Relaxed crystal structures

TmOCl (R-3m), relaxed in vdW-DF3-opt2:
{"group": "R-3m", "cell": {"a": 3.713, "c": 27.643}, "sites": [["Tm", "6c", 0, 0, 0.2174], ["O", "6c", 0, 0, 0.1365], ["Cl", "6c", 0, 0, 0.3871]]}

YHO (R-3m), relaxed in vdW-DF3-opt2:
{"group": "R-3m", "cell": {"a": 3.756, "c": 18.484}, "sites": [["Y", "6c", 0, 0, 0.2442], ["O", "6c", 0, 0, 0.1187], ["H", "6c", 0, 0, 0.3684]]}

ScHO (R-3m), relaxed in vdW-DF3-opt2:
{"group": "R-3m", "cell": {"a": 3.484, "c": 17.134}, "sites": [["Sc", "6c", 0, 0, 0.2454], ["O", "6c", 0, 0, 0.1169], ["H", "6c", 0, 0, 0.3661]]}

DyOBr (R-3m), relaxed in vdW-DF3-opt2:
{"group": "R-3m", "cell": {"a": 3.812, "c": 29.446}, "sites": [["Dy", "6c", 0, 0, 0.1185], ["O", "6c", 0, 0, 0.1956], ["Br", "6c", 0, 0, 0.3866]]}

Tl2O (R-3m), relaxed in vdW-DF3-opt2:
{"group": "R-3m", "cell": {"a": 3.557, "c": 38.282}, "sites": [["Tl", "6c", 0, 0, 0.1226], ["Tl", "6c", 0, 0, 0.2896], ["O", "6c", 0, 0, 0.4166]]}

SmGeO (R-3m), relaxed in vdW-DF3-opt2:
{"group": "R-3m", "cell": {"a": 3.917, "c": 25.096}, "sites": [["Sm", "6c", 0, 0, 0.1089], ["Ge", "6c", 0, 0, 0.3549], ["O", "6c", 0, 0, 0.2011]]}

DySiO (R-3m), relaxed in vdW-DF3-opt2:
{"group": "R-3m", "cell": {"a": 3.776, "c": 24.829}, "sites": [["Dy", "6c", 0, 0, 0.2241], ["Si", "6c", 0, 0, 0.3534], ["O", "6c", 0, 0, 0.1313]]}

ScInO (R-3m), relaxed in vdW-DF3-opt2:
{"group": "R-3m", "cell": {"a": 3.456, "c": 30.515}, "sites": [["Sc", "6c", 0, 0, 0.1223], ["In", "6c", 0, 0, 0.3723], ["O", "6c", 0, 0, 0.1952]]}

PmHO (R-3m), relaxed in vdW-DF3-opt2:
{"group": "R-3m", "cell": {"a": 3.897, "c": 19.238}, "sites": [["Pm", "6c", 0, 0, 0.2436], ["O", "6c", 0, 0, 0.1196], ["H", "6c", 0, 0, 0.3692]]}

DyHO (R-3m), relaxed in vdW-DF3-opt2:
{"group": "R-3m", "cell": {"a": 3.756, "c": 18.474}, "sites": [["Dy", "6c", 0, 0, 0.2441], ["O", "6c", 0, 0, 0.1189], ["H", "6c", 0, 0, 0.3685]]}

HoOF (R-3m), relaxed in vdW-DF3-opt2:
{"group": "R-3m", "cell": {"a": 3.772, "c": 18.773}, "sites": [["Ho", "6c", 0, 0, 0.2415], ["O", "6c", 0, 0, 0.1214], ["F", "6c", 0, 0, 0.3697]]}

NdOF (R-3m), relaxed in vdW-DF3-opt2:
{"group": "R-3m", "cell": {"a": 3.961, "c": 19.712}, "sites": [["Nd", "6c", 0, 0, 0.242], ["O", "6c", 0, 0, 0.1217], ["F", "6c", 0, 0, 0.3699]]}

RbKO (R-3m), relaxed in vdW-DF3-opt2:
{"group": "R-3m", "cell": {"a": 4.589, "c": 23.04}, "sites": [["Rb", "6c", 0, 0, 0.1223], ["K", "6c", 0, 0, 0.3721], ["O", "6c", 0, 0, 0.2552]]}
